Relaxed structures from a DFT study of an adlayer of hfac on Ir(111)

They can include metastable forms and reference structures, such as a clean host or a free molecule. Learned potentials proposed many of the starting structures, and made any amorphous part.

A slab (C10F12H2Ir150O4), relaxed in rev-vdW-DF2 with the first 100 atoms held:
178
Lattice="13.643 0 0 -6.8215 11.8152 0 0 0 32.5" pbc="T T F"
Ir 1.364 0.788 6
Ir 4.093 0.788 6
Ir 6.821 0.788 6
Ir 9.55 0.788 6
Ir 12.279 0.788 6
Ir 0 3.151 6
Ir 2.729 3.151 6
Ir 5.457 3.151 6
Ir 8.186 3.151 6
Ir 10.914 3.151 6
Ir -1.364 5.514 6
Ir 1.364 5.514 6
Ir 4.093 5.514 6
Ir 6.822 5.514 6
Ir 9.55 5.514 6
Ir -2.729 7.877 6
Ir 0 7.877 6
Ir 2.729 7.877 6
Ir 5.457 7.877 6
Ir 8.186 7.877 6
Ir -4.093 10.24 6
Ir -1.364 10.24 6
Ir 1.364 10.24 6
Ir 4.093 10.24 6
Ir 6.822 10.24 6
Ir 0 0 8.228
Ir 2.729 0 8.228
Ir 5.457 0 8.228
Ir 8.186 0 8.228
Ir 10.914 0 8.228
Ir -1.364 2.363 8.228
Ir 1.364 2.363 8.228
Ir 4.093 2.363 8.228
Ir 6.822 2.363 8.228
Ir 9.55 2.363 8.228
Ir -2.729 4.726 8.228
Ir 0 4.726 8.228
Ir 2.729 4.726 8.228
Ir 5.457 4.726 8.228
Ir 8.186 4.726 8.228
Ir -4.093 7.089 8.228
Ir -1.364 7.089 8.228
Ir 1.364 7.089 8.228
Ir 4.093 7.089 8.228
Ir 6.821 7.089 8.228
Ir -5.457 9.452 8.228
Ir -2.729 9.452 8.228
Ir 0 9.452 8.228
Ir 2.729 9.452 8.228
Ir 5.457 9.452 8.228
Ir 0 1.575 10.456
Ir 2.729 1.575 10.456
Ir 5.457 1.575 10.456
Ir 8.186 1.575 10.456
Ir 10.914 1.575 10.456
Ir -1.364 3.938 10.456
Ir 1.364 3.938 10.456
Ir 4.093 3.938 10.456
Ir 6.822 3.938 10.456
Ir 9.55 3.938 10.456
Ir -2.729 6.301 10.456
Ir 0 6.301 10.456
Ir 2.729 6.301 10.456
Ir 5.457 6.301 10.456
Ir 8.186 6.301 10.456
Ir -4.093 8.665 10.456
Ir -1.364 8.665 10.456
Ir 1.364 8.665 10.456
Ir 4.093 8.665 10.456
Ir 6.821 8.665 10.456
Ir -5.457 11.027 10.456
Ir -2.729 11.027 10.456
Ir 0 11.027 10.456
Ir 2.729 11.027 10.456
Ir 5.457 11.027 10.456
Ir 1.364 0.788 12.684
Ir 4.093 0.788 12.684
Ir 6.821 0.788 12.684
Ir 9.55 0.788 12.684
Ir 12.279 0.788 12.684
Ir 0 3.151 12.684
Ir 2.729 3.151 12.684
Ir 5.457 3.151 12.684
Ir 8.186 3.151 12.684
Ir 10.914 3.151 12.684
Ir -1.364 5.514 12.684
Ir 1.364 5.514 12.684
Ir 4.093 5.514 12.684
Ir 6.822 5.514 12.684
Ir 9.55 5.514 12.684
Ir -2.729 7.877 12.684
Ir 0 7.877 12.684
Ir 2.729 7.877 12.684
Ir 5.457 7.877 12.684
Ir 8.186 7.877 12.684
Ir -4.093 10.24 12.684
Ir -1.364 10.24 12.684
Ir 1.364 10.24 12.684
Ir 4.093 10.24 12.684
Ir 6.822 10.24 12.684
Ir 0.001 0.007 14.897
Ir 2.728 0.008 14.885
Ir 5.463 0.001 14.91
Ir 8.172 0.004 14.924
Ir 10.913 0.003 14.892
Ir -1.362 2.367 14.896
Ir 1.37 2.38 14.905
Ir 4.101 2.374 14.937
Ir 6.815 2.352 14.914
Ir 9.537 2.355 14.905
Ir -2.725 4.721 14.9
Ir 0.017 4.735 14.92
Ir 2.732 4.733 14.916
Ir 8.166 4.711 14.917
Ir -1.344 7.081 14.911
Ir 1.368 7.081 14.91
Ir 4.085 7.078 14.915
Ir 6.814 7.081 14.894
Ir 9.552 7.083 14.887
Ir -2.726 9.449 14.884
Ir 5.455 9.449 14.897
Ir 8.184 9.45 14.889
Ir 0.003 9.463 14.925
Ir 2.732 9.454 14.888
Ir 5.453 4.705 14.96
Ir 2.705 1.525 17.062
Ir -0.01 1.567 17.087
Ir 10.924 1.571 17.078
Ir -1.358 3.918 17.08
Ir 4.095 3.9 17.12
Ir 6.865 3.979 17.126
Ir 9.594 3.956 17.067
Ir -2.75 6.307 17.073
Ir -0.035 6.298 17.127
Ir 5.466 6.338 17.076
Ir 8.196 6.334 17.075
Ir -4.095 8.661 17.079
Ir -1.395 8.66 17.061
Ir 1.394 8.681 17.056
Ir 4.104 8.689 17.088
Ir 6.821 8.669 17.08
Ir -5.469 11.012 17.076
Ir -2.771 11 17.058
Ir 0.018 10.992 17.138
Ir 2.753 11.037 17.077
Ir 5.46 11.032 17.082
Ir 5.441 1.53 17.153
Ir 8.198 1.595 17.189
Ir 1.38 3.922 17.188
Ir 2.732 6.34 17.176
C 7.442 2.196 19.11
O 7.254 3.562 19.05
O 3.556 3.746 19.053
C 2.274 4.26 19.116
C 6.03 1.55 19.231
O 0.127 6.578 19.208
O -0.307 10.998 19.212
C 2.418 5.802 19.251
C 5.945 0.187 19.713
C 1.277 6.564 19.717
H 5.366 2.23 19.785
H 3.321 6.025 19.835
F 1.525 2.227 20.145
F 9.57 2.569 20.154
C 8.396 1.914 20.291
C 1.557 3.568 20.294
F 8.67 0.594 20.423
F 0.282 4.001 20.442
F 3.878 0.495 20.833
F 2.559 8.24 20.8
C 1.456 7.468 20.961
C -1.739 11.709 20.964
F 0.401 8.268 21.149
F -1.934 10.395 21.132
F 7.835 2.329 21.453
F 2.209 3.829 21.456
F 5.683 0.389 22.066
F 1.632 6.71 22.064

A slab (C10F12H2Ir150O4), relaxed in rev-vdW-DF2 with the first 100 atoms held:
178
Lattice="13.643 0 0 -6.8215 11.8152 0 0 0 32.5" pbc="T T F"
Ir 1.364 0.788 6
Ir 4.093 0.788 6
Ir 6.821 0.788 6
Ir 9.55 0.788 6
Ir 12.279 0.788 6
Ir 0 3.151 6
Ir 2.729 3.151 6
Ir 5.457 3.151 6
Ir 8.186 3.151 6
Ir 10.914 3.151 6
Ir -1.364 5.514 6
Ir 1.364 5.514 6
Ir 4.093 5.514 6
Ir 6.822 5.514 6
Ir 9.55 5.514 6
Ir -2.729 7.877 6
Ir 0 7.877 6
Ir 2.729 7.877 6
Ir 5.457 7.877 6
Ir 8.186 7.877 6
Ir -4.093 10.24 6
Ir -1.364 10.24 6
Ir 1.364 10.24 6
Ir 4.093 10.24 6
Ir 6.822 10.24 6
Ir 0 0 8.228
Ir 2.729 0 8.228
Ir 5.457 0 8.228
Ir 8.186 0 8.228
Ir 10.914 0 8.228
Ir -1.364 2.363 8.228
Ir 1.364 2.363 8.228
Ir 4.093 2.363 8.228
Ir 6.822 2.363 8.228
Ir 9.55 2.363 8.228
Ir -2.729 4.726 8.228
Ir 0 4.726 8.228
Ir 2.729 4.726 8.228
Ir 5.457 4.726 8.228
Ir 8.186 4.726 8.228
Ir -4.093 7.089 8.228
Ir -1.364 7.089 8.228
Ir 1.364 7.089 8.228
Ir 4.093 7.089 8.228
Ir 6.821 7.089 8.228
Ir -5.457 9.452 8.228
Ir -2.729 9.452 8.228
Ir 0 9.452 8.228
Ir 2.729 9.452 8.228
Ir 5.457 9.452 8.228
Ir 0 1.575 10.456
Ir 2.729 1.575 10.456
Ir 5.457 1.575 10.456
Ir 8.186 1.575 10.456
Ir 10.914 1.575 10.456
Ir -1.364 3.938 10.456
Ir 1.364 3.938 10.456
Ir 4.093 3.938 10.456
Ir 6.822 3.938 10.456
Ir 9.55 3.938 10.456
Ir -2.729 6.301 10.456
Ir 0 6.301 10.456
Ir 2.729 6.301 10.456
Ir 5.457 6.301 10.456
Ir 8.186 6.301 10.456
Ir -4.093 8.665 10.456
Ir -1.364 8.665 10.456
Ir 1.364 8.665 10.456
Ir 4.093 8.665 10.456
Ir 6.821 8.665 10.456
Ir -5.457 11.027 10.456
Ir -2.729 11.027 10.456
Ir 0 11.027 10.456
Ir 2.729 11.027 10.456
Ir 5.457 11.027 10.456
Ir 1.364 0.788 12.684
Ir 4.093 0.788 12.684
Ir 6.821 0.788 12.684
Ir 9.55 0.788 12.684
Ir 12.279 0.788 12.684
Ir 0 3.151 12.684
Ir 2.729 3.151 12.684
Ir 5.457 3.151 12.684
Ir 8.186 3.151 12.684
Ir 10.914 3.151 12.684
Ir -1.364 5.514 12.684
Ir 1.364 5.514 12.684
Ir 4.093 5.514 12.684
Ir 6.822 5.514 12.684
Ir 9.55 5.514 12.684
Ir -2.729 7.877 12.684
Ir 0 7.877 12.684
Ir 2.729 7.877 12.684
Ir 5.457 7.877 12.684
Ir 8.186 7.877 12.684
Ir -4.093 10.24 12.684
Ir -1.364 10.24 12.684
Ir 1.364 10.24 12.684
Ir 4.093 10.24 12.684
Ir 6.822 10.24 12.684
Ir -0.001 0.008 14.885
Ir 2.734 0.001 14.91
Ir 5.444 0.004 14.924
Ir 8.184 0.003 14.892
Ir 10.915 0.007 14.897
Ir -1.359 2.38 14.905
Ir 1.373 2.374 14.937
Ir 4.087 2.352 14.914
Ir 6.808 2.355 14.905
Ir 9.553 2.367 14.896
Ir -2.711 4.735 14.921
Ir 0.004 4.733 14.916
Ir 5.437 4.711 14.917
Ir 8.189 4.721 14.9
Ir -4.073 7.081 14.911
Ir -1.36 7.081 14.91
Ir 1.356 7.078 14.915
Ir 4.085 7.081 14.894
Ir 6.823 7.083 14.887
Ir -5.455 9.449 14.884
Ir 2.727 9.449 14.897
Ir 5.455 9.45 14.889
Ir -2.725 9.463 14.925
Ir 0.003 9.454 14.888
Ir 2.724 4.705 14.96
Ir -0.024 1.525 17.062
Ir 8.195 1.571 17.078
Ir 10.904 1.567 17.087
Ir 1.366 3.9 17.12
Ir 9.557 3.918 17.08
Ir 4.137 3.979 17.126
Ir 6.865 3.956 17.067
Ir -2.763 6.298 17.127
Ir 2.737 6.338 17.076
Ir 5.467 6.334 17.075
Ir 8.164 6.307 17.073
Ir -4.123 8.66 17.061
Ir -1.335 8.681 17.056
Ir 1.375 8.689 17.088
Ir 4.092 8.669 17.08
Ir 6.819 8.661 17.079
Ir -5.499 11 17.058
Ir -2.711 10.992 17.138
Ir 0.024 11.037 17.077
Ir 2.732 11.032 17.082
Ir 5.445 11.012 17.076
Ir 2.712 1.53 17.153
Ir 5.469 1.595 17.19
Ir -1.348 3.922 17.189
Ir 0.004 6.34 17.176
C 4.713 2.197 19.11
O 4.522 3.563 19.05
O 0.829 3.747 19.053
C -0.454 4.26 19.116
C 3.301 1.549 19.231
O -2.602 6.579 19.209
O -3.035 10.997 19.212
C -0.311 5.803 19.251
C 3.22 0.186 19.715
C -1.453 6.563 19.719
H 2.636 2.228 19.786
H 0.592 6.026 19.836
F -1.205 2.226 20.144
F 6.842 2.568 20.151
C 5.667 1.918 20.291
C -1.17 3.568 20.295
F 5.938 0.597 20.43
F 11.2 4.003 20.447
F 1.14 0.461 20.818
F -0.186 8.256 20.789
C -1.273 7.464 20.964
C -4.461 11.71 20.97
F -2.339 8.245 21.171
F -4.62 10.396 21.166
F 5.109 2.339 21.452
F -0.514 3.824 21.455
F 2.94 0.431 22.064
F -1.066 6.707 22.062

A slab (C10F12H2Ir150O4), relaxed in rev-vdW-DF2 with the first 100 atoms held:
178
Lattice="13.643 0 0 -6.8215 11.8152 0 0 0 32.5" pbc="T T F"
Ir 1.364 0.788 6
Ir 4.093 0.788 6
Ir 6.821 0.788 6
Ir 9.55 0.788 6
Ir 12.279 0.788 6
Ir 0 3.151 6
Ir 2.729 3.151 6
Ir 5.457 3.151 6
Ir 8.186 3.151 6
Ir 10.914 3.151 6
Ir -1.364 5.514 6
Ir 1.364 5.514 6
Ir 4.093 5.514 6
Ir 6.822 5.514 6
Ir 9.55 5.514 6
Ir -2.729 7.877 6
Ir 0 7.877 6
Ir 2.729 7.877 6
Ir 5.457 7.877 6
Ir 8.186 7.877 6
Ir -4.093 10.24 6
Ir -1.364 10.24 6
Ir 1.364 10.24 6
Ir 4.093 10.24 6
Ir 6.822 10.24 6
Ir 0 0 8.228
Ir 2.729 0 8.228
Ir 5.457 0 8.228
Ir 8.186 0 8.228
Ir 10.914 0 8.228
Ir -1.364 2.363 8.228
Ir 1.364 2.363 8.228
Ir 4.093 2.363 8.228
Ir 6.822 2.363 8.228
Ir 9.55 2.363 8.228
Ir -2.729 4.726 8.228
Ir 0 4.726 8.228
Ir 2.729 4.726 8.228
Ir 5.457 4.726 8.228
Ir 8.186 4.726 8.228
Ir -4.093 7.089 8.228
Ir -1.364 7.089 8.228
Ir 1.364 7.089 8.228
Ir 4.093 7.089 8.228
Ir 6.821 7.089 8.228
Ir -5.457 9.452 8.228
Ir -2.729 9.452 8.228
Ir 0 9.452 8.228
Ir 2.729 9.452 8.228
Ir 5.457 9.452 8.228
Ir 0 1.575 10.456
Ir 2.729 1.575 10.456
Ir 5.457 1.575 10.456
Ir 8.186 1.575 10.456
Ir 10.914 1.575 10.456
Ir -1.364 3.938 10.456
Ir 1.364 3.938 10.456
Ir 4.093 3.938 10.456
Ir 6.822 3.938 10.456
Ir 9.55 3.938 10.456
Ir -2.729 6.301 10.456
Ir 0 6.301 10.456
Ir 2.729 6.301 10.456
Ir 5.457 6.301 10.456
Ir 8.186 6.301 10.456
Ir -4.093 8.665 10.456
Ir -1.364 8.665 10.456
Ir 1.364 8.665 10.456
Ir 4.093 8.665 10.456
Ir 6.821 8.665 10.456
Ir -5.457 11.027 10.456
Ir -2.729 11.027 10.456
Ir 0 11.027 10.456
Ir 2.729 11.027 10.456
Ir 5.457 11.027 10.456
Ir 1.364 0.788 12.684
Ir 4.093 0.788 12.684
Ir 6.821 0.788 12.684
Ir 9.55 0.788 12.684
Ir 12.279 0.788 12.684
Ir 0 3.151 12.684
Ir 2.729 3.151 12.684
Ir 5.457 3.151 12.684
Ir 8.186 3.151 12.684
Ir 10.914 3.151 12.684
Ir -1.364 5.514 12.684
Ir 1.364 5.514 12.684
Ir 4.093 5.514 12.684
Ir 6.822 5.514 12.684
Ir 9.55 5.514 12.684
Ir -2.729 7.877 12.684
Ir 0 7.877 12.684
Ir 2.729 7.877 12.684
Ir 5.457 7.877 12.684
Ir 8.186 7.877 12.684
Ir -4.093 10.24 12.684
Ir -1.364 10.24 12.684
Ir 1.364 10.24 12.684
Ir 4.093 10.24 12.684
Ir 6.822 10.24 12.684
Ir 13.63 0 14.937
Ir -1.351 2.36 14.915
Ir 1.361 2.367 14.91
Ir 4.094 2.364 14.884
Ir 6.827 2.365 14.887
Ir 9.574 2.351 14.917
Ir -2.714 4.717 14.903
Ir 0.004 4.712 14.925
Ir 2.718 4.721 14.924
Ir 5.455 4.746 14.912
Ir 8.19 4.73 14.901
Ir -1.363 7.085 14.893
Ir 1.364 7.089 14.888
Ir 4.099 7.095 14.91
Ir 6.806 7.097 14.921
Ir 9.547 7.087 14.895
Ir -2.733 9.448 14.896
Ir 2.743 9.448 14.915
Ir 8.169 9.447 14.906
Ir 0.005 9.45 14.896
Ir 5.45 9.452 14.915
Ir -4.099 11.809 14.885
Ir -1.359 11.813 14.891
Ir 1.377 11.81 14.893
Ir 10.935 0.006 14.959
Ir 2.769 1.553 17.057
Ir 5.461 1.579 17.079
Ir 8.152 1.566 17.072
Ir 10.858 1.593 17.127
Ir 4.109 3.913 17.062
Ir 6.826 3.918 17.071
Ir 1.382 3.978 17.138
Ir 9.517 3.971 17.066
Ir -2.733 6.312 17.077
Ir -0.018 6.321 17.081
Ir 2.699 6.317 17.058
Ir 5.475 6.275 17.13
Ir 8.2 6.319 17.079
Ir -4.08 8.66 17.081
Ir -1.37 8.667 17.083
Ir 1.339 8.663 17.085
Ir -5.402 11.035 17.064
Ir -2.711 11.025 17.074
Ir -0.003 11.026 17.08
Ir 2.691 11.016 17.077
Ir 5.487 11.051 17.123
Ir 0.045 1.584 17.157
Ir -1.388 3.936 17.182
Ir 4.059 8.649 17.174
Ir 6.827 8.686 17.189
O 11.024 2.141 19.051
C -1.528 2.987 19.109
C 6.09 9.288 19.115
O 5.898 10.657 19.053
C -0.267 2.085 19.234
O 1.542 3.687 19.211
O 5.148 6.273 19.208
C 4.681 8.647 19.25
C 0.961 2.688 19.708
C 4.58 7.277 19.711
H -0.525 1.171 19.789
H 4.036 9.32 19.831
F 10.726 4.639 20.156
F -5.42 9.652 20.15
C -1.76 3.956 20.288
C 7.045 9.007 20.293
F -0.757 4.86 20.412
F 7.309 7.686 20.434
F 2.504 7.613 20.817
F 1.68 0.735 20.854
C 3.695 6.98 20.946
C 1.655 2.083 20.954
F 2.913 2.525 21.079
F 3.467 5.67 21.086
F -1.827 3.266 21.453
F 6.49 9.434 21.456
F 0.966 2.412 22.067
F 4.295 7.441 22.064

A slab (C10F12H2Ir150O4), relaxed in rev-vdW-DF2 with the first 100 atoms held:
178
Lattice="13.643 0 0 -6.8215 11.8152 0 0 0 32.5" pbc="T T F"
Ir 1.364 0.788 6
Ir 4.093 0.788 6
Ir 6.821 0.788 6
Ir 9.55 0.788 6
Ir 12.279 0.788 6
Ir 0 3.151 6
Ir 2.729 3.151 6
Ir 5.457 3.151 6
Ir 8.186 3.151 6
Ir 10.914 3.151 6
Ir -1.364 5.514 6
Ir 1.364 5.514 6
Ir 4.093 5.514 6
Ir 6.822 5.514 6
Ir 9.55 5.514 6
Ir -2.729 7.877 6
Ir 0 7.877 6
Ir 2.729 7.877 6
Ir 5.457 7.877 6
Ir 8.186 7.877 6
Ir -4.093 10.24 6
Ir -1.364 10.24 6
Ir 1.364 10.24 6
Ir 4.093 10.24 6
Ir 6.822 10.24 6
Ir 0 0 8.228
Ir 2.729 0 8.228
Ir 5.457 0 8.228
Ir 8.186 0 8.228
Ir 10.914 0 8.228
Ir -1.364 2.363 8.228
Ir 1.364 2.363 8.228
Ir 4.093 2.363 8.228
Ir 6.822 2.363 8.228
Ir 9.55 2.363 8.228
Ir -2.729 4.726 8.228
Ir 0 4.726 8.228
Ir 2.729 4.726 8.228
Ir 5.457 4.726 8.228
Ir 8.186 4.726 8.228
Ir -4.093 7.089 8.228
Ir -1.364 7.089 8.228
Ir 1.364 7.089 8.228
Ir 4.093 7.089 8.228
Ir 6.821 7.089 8.228
Ir -5.457 9.452 8.228
Ir -2.729 9.452 8.228
Ir 0 9.452 8.228
Ir 2.729 9.452 8.228
Ir 5.457 9.452 8.228
Ir 0 1.575 10.456
Ir 2.729 1.575 10.456
Ir 5.457 1.575 10.456
Ir 8.186 1.575 10.456
Ir 10.914 1.575 10.456
Ir -1.364 3.938 10.456
Ir 1.364 3.938 10.456
Ir 4.093 3.938 10.456
Ir 6.822 3.938 10.456
Ir 9.55 3.938 10.456
Ir -2.729 6.301 10.456
Ir 0 6.301 10.456
Ir 2.729 6.301 10.456
Ir 5.457 6.301 10.456
Ir 8.186 6.301 10.456
Ir -4.093 8.665 10.456
Ir -1.364 8.665 10.456
Ir 1.364 8.665 10.456
Ir 4.093 8.665 10.456
Ir 6.821 8.665 10.456
Ir -5.457 11.027 10.456
Ir -2.729 11.027 10.456
Ir 0 11.027 10.456
Ir 2.729 11.027 10.456
Ir 5.457 11.027 10.456
Ir 1.364 0.788 12.684
Ir 4.093 0.788 12.684
Ir 6.821 0.788 12.684
Ir 9.55 0.788 12.684
Ir 12.279 0.788 12.684
Ir 0 3.151 12.684
Ir 2.729 3.151 12.684
Ir 5.457 3.151 12.684
Ir 8.186 3.151 12.684
Ir 10.914 3.151 12.684
Ir -1.364 5.514 12.684
Ir 1.364 5.514 12.684
Ir 4.093 5.514 12.684
Ir 6.822 5.514 12.684
Ir 9.55 5.514 12.684
Ir -2.729 7.877 12.684
Ir 0 7.877 12.684
Ir 2.729 7.877 12.684
Ir 5.457 7.877 12.684
Ir 8.186 7.877 12.684
Ir -4.093 10.24 12.684
Ir -1.364 10.24 12.684
Ir 1.364 10.24 12.684
Ir 4.093 10.24 12.684
Ir 6.822 10.24 12.684
Ir 0.006 0 14.886
Ir 5.446 0.003 14.913
Ir -1.36 2.364 14.894
Ir 1.381 2.356 14.895
Ir 4.1 2.35 14.908
Ir 6.806 2.354 14.913
Ir 9.546 2.36 14.89
Ir 0.004 4.726 14.89
Ir 2.751 4.716 14.918
Ir 8.175 4.721 14.895
Ir 10.911 4.725 14.889
Ir -1.369 7.093 14.883
Ir 1.369 7.095 14.887
Ir 4.098 7.093 14.912
Ir 6.792 7.073 14.915
Ir 9.543 7.091 14.888
Ir 2.76 9.434 14.94
Ir 5.459 9.444 14.904
Ir -5.458 9.452 14.9
Ir -2.731 9.47 14.924
Ir 0.004 9.458 14.896
Ir 1.371 11.812 14.887
Ir 4.113 11.799 14.929
Ir 5.443 4.725 14.959
Ir -4.105 11.804 14.971
Ir -0.003 1.632 17.065
Ir 8.203 1.576 17.082
Ir 10.901 1.601 17.076
Ir 6.856 3.924 17.077
Ir 9.551 3.941 17.083
Ir -1.384 3.951 17.075
Ir 1.321 3.966 17.06
Ir 4.059 3.965 17.12
Ir -2.734 6.301 17.076
Ir -0.023 6.31 17.071
Ir 2.668 6.316 17.055
Ir 5.474 6.308 17.136
Ir 8.205 6.29 17.071
Ir -4.074 8.628 17.069
Ir -1.349 8.647 17.074
Ir 6.875 8.644 17.103
Ir 1.343 8.668 17.084
Ir -2.751 10.995 17.136
Ir 0.031 11.019 17.063
Ir 2.719 11.045 17.078
Ir -5.499 11.056 17.126
Ir 5.453 11.113 17.1
Ir 2.723 1.615 17.183
Ir 5.489 1.562 17.173
Ir 4.089 8.682 17.324
O 6.649 10.752 18.838
O 3.659 3.579 19.046
C 6.492 9.348 19.034
C 3.459 2.212 19.11
O 5.18 6.597 19.122
C 4.865 1.564 19.249
O -2.43 11.008 19.209
C 4.477 7.722 19.311
C 5.031 9.05 19.257
C 4.956 0.196 19.715
H 5.509 2.237 19.83
H 4.487 9.821 19.814
F 2.563 6.416 19.923
F -4.968 9.386 20.031
F 1.33 2.597 20.146
C 7.41 8.931 20.198
C 2.501 1.938 20.289
C 3.298 7.499 20.273
F 2.467 8.563 20.345
F 2.223 0.62 20.423
F 7.468 7.595 20.355
F 6.988 0.576 20.892
C -1.002 11.709 20.965
F -0.724 10.403 21.066
F 6.945 9.461 21.36
F 3.06 2.355 21.452
F 3.785 7.272 21.513
F 5.17 0.288 22.08

A slab (C20F24H4Ir150O8), relaxed in rev-vdW-DF2 with the first 100 atoms held:
206
Lattice="13.643 0 0 -6.8215 11.8152 0 0 0 32.5" pbc="T T F"
Ir 1.364 0.788 6
Ir 4.093 0.788 6
Ir 6.821 0.788 6
Ir 9.55 0.788 6
Ir 12.279 0.788 6
Ir 0 3.151 6
Ir 2.729 3.151 6
Ir 5.457 3.151 6
Ir 8.186 3.151 6
Ir 10.914 3.151 6
Ir -1.364 5.514 6
Ir 1.364 5.514 6
Ir 4.093 5.514 6
Ir 6.822 5.514 6
Ir 9.55 5.514 6
Ir -2.729 7.877 6
Ir 0 7.877 6
Ir 2.729 7.877 6
Ir 5.457 7.877 6
Ir 8.186 7.877 6
Ir -4.093 10.24 6
Ir -1.364 10.24 6
Ir 1.364 10.24 6
Ir 4.093 10.24 6
Ir 6.822 10.24 6
Ir 0 0 8.228
Ir 2.729 0 8.228
Ir 5.457 0 8.228
Ir 8.186 0 8.228
Ir 10.914 0 8.228
Ir -1.364 2.363 8.228
Ir 1.364 2.363 8.228
Ir 4.093 2.363 8.228
Ir 6.822 2.363 8.228
Ir 9.55 2.363 8.228
Ir -2.729 4.726 8.228
Ir 0 4.726 8.228
Ir 2.729 4.726 8.228
Ir 5.457 4.726 8.228
Ir 8.186 4.726 8.228
Ir -4.093 7.089 8.228
Ir -1.364 7.089 8.228
Ir 1.364 7.089 8.228
Ir 4.093 7.089 8.228
Ir 6.821 7.089 8.228
Ir -5.457 9.452 8.228
Ir -2.729 9.452 8.228
Ir 0 9.452 8.228
Ir 2.729 9.452 8.228
Ir 5.457 9.452 8.228
Ir 0 1.575 10.456
Ir 2.729 1.575 10.456
Ir 5.457 1.575 10.456
Ir 8.186 1.575 10.456
Ir 10.914 1.575 10.456
Ir -1.364 3.938 10.456
Ir 1.364 3.938 10.456
Ir 4.093 3.938 10.456
Ir 6.822 3.938 10.456
Ir 9.55 3.938 10.456
Ir -2.729 6.301 10.456
Ir 0 6.301 10.456
Ir 2.729 6.301 10.456
Ir 5.457 6.301 10.456
Ir 8.186 6.301 10.456
Ir -4.093 8.665 10.456
Ir -1.364 8.665 10.456
Ir 1.364 8.665 10.456
Ir 4.093 8.665 10.456
Ir 6.821 8.665 10.456
Ir -5.457 11.027 10.456
Ir -2.729 11.027 10.456
Ir 0 11.027 10.456
Ir 2.729 11.027 10.456
Ir 5.457 11.027 10.456
Ir 1.364 0.788 12.684
Ir 4.093 0.788 12.684
Ir 6.821 0.788 12.684
Ir 9.55 0.788 12.684
Ir 12.279 0.788 12.684
Ir 0 3.151 12.684
Ir 2.729 3.151 12.684
Ir 5.457 3.151 12.684
Ir 8.186 3.151 12.684
Ir 10.914 3.151 12.684
Ir -1.364 5.514 12.684
Ir 1.364 5.514 12.684
Ir 4.093 5.514 12.684
Ir 6.822 5.514 12.684
Ir 9.55 5.514 12.684
Ir -2.729 7.877 12.684
Ir 0 7.877 12.684
Ir 2.729 7.877 12.684
Ir 5.457 7.877 12.684
Ir 8.186 7.877 12.684
Ir -4.093 10.24 12.684
Ir -1.364 10.24 12.684
Ir 1.364 10.24 12.684
Ir 4.093 10.24 12.684
Ir 6.822 10.24 12.684
Ir 0.008 0.003 14.949
Ir 2.731 0.006 14.932
Ir 5.453 0.006 14.918
Ir 8.2 0.004 14.918
Ir 10.919 0 14.899
Ir 4.087 2.35 14.921
Ir -1.362 2.373 14.931
Ir 1.361 2.359 14.9
Ir 6.811 2.365 14.919
Ir 9.54 2.369 14.919
Ir -0.014 4.73 14.921
Ir 2.73 4.726 14.891
Ir 5.462 4.722 14.892
Ir 8.183 4.72 14.875
Ir 10.912 4.723 14.921
Ir -4.082 7.083 14.901
Ir -1.367 7.079 14.889
Ir 1.356 7.086 14.894
Ir 4.092 7.105 14.898
Ir 6.824 7.109 14.903
Ir -0.01 9.442 14.907
Ir -2.717 9.455 14.924
Ir 2.741 9.467 14.921
Ir 5.457 9.466 14.901
Ir 8.175 9.456 14.925
Ir 10.908 1.569 17.043
Ir 8.181 6.302 17.041
Ir -4.098 8.633 17.043
Ir 0.022 11.015 17.042
Ir -0.014 1.579 17.094
Ir 5.441 1.587 17.123
Ir -1.349 3.933 17.116
Ir 9.525 3.943 17.081
Ir 1.396 3.994 17.062
Ir 4.083 3.951 17.065
Ir -2.743 6.295 17.149
Ir 2.734 6.304 17.072
Ir 5.448 6.262 17.052
Ir 6.838 8.618 17.097
Ir -1.328 8.679 17.102
Ir 1.404 8.658 17.059
Ir -2.72 11.028 17.115
Ir 2.717 11.019 17.143
Ir 5.438 11.026 17.148
Ir 2.688 1.609 17.213
Ir 8.162 1.565 17.168
Ir 6.823 3.949 17.176
Ir 0.005 6.329 17.202
Ir 4.12 8.632 17.212
Ir -5.416 11.008 17.165
O 0.444 1.688 19.022
O 8.991 4.164 19.023
O -1.027 8.293 19.043
O 6.346 8.446 19.026
C 1.755 1.267 19.127
C 7.714 3.641 19.098
C -0.79 6.939 19.111
C 5.064 8.942 19.121
O 5.593 1.308 19.189
C 7.864 2.089 19.248
O -1.628 3.886 19.193
C -2.184 6.228 19.226
C 5.181 10.493 19.21
O -2.792 10.808 19.191
O 2.915 11.314 19.247
C -5.098 11.521 19.246
C 6.704 1.382 19.762
H 8.763 1.885 19.843
C -2.123 4.877 19.778
H -2.847 6.872 19.82
H 6.079 10.718 19.797
C -3.907 10.864 19.757
C 4.046 11.197 19.769
H -5.961 11.255 19.87
F 2.498 3.324 20.126
F 6.983 5.691 20.098
F 4.138 6.97 20.142
F 1.282 7.449 20.166
C 6.974 4.351 20.253
C 0.169 6.706 20.292
C 2.306 2.009 20.367
F 5.682 3.946 20.351
F 0.541 5.41 20.405
C 4.429 8.268 20.359
F 3.292 8.902 20.74
F 3.475 1.491 20.796
F -4.741 8.936 20.797
F 12.001 1.096 20.904
F 0.618 11.243 20.856
C 11.107 0.102 21.118
C 6.794 0.594 21.098
C -4.016 10.056 21.072
C -2.609 4.586 21.228
F 10.413 3.398 21.305
F 1.428 1.908 21.394
F 7.567 4.077 21.44
F 5.284 8.319 21.407
F -0.431 7.066 21.456
F -2.825 9.684 21.541
F 5.588 0.304 21.594
F 9.987 0.627 21.622
F 10.19 5.544 21.652
F 7.476 1.288 22.023
F -4.67 10.753 22.021
F 4.813 11.073 22.025
F -1.55 4.548 22.062
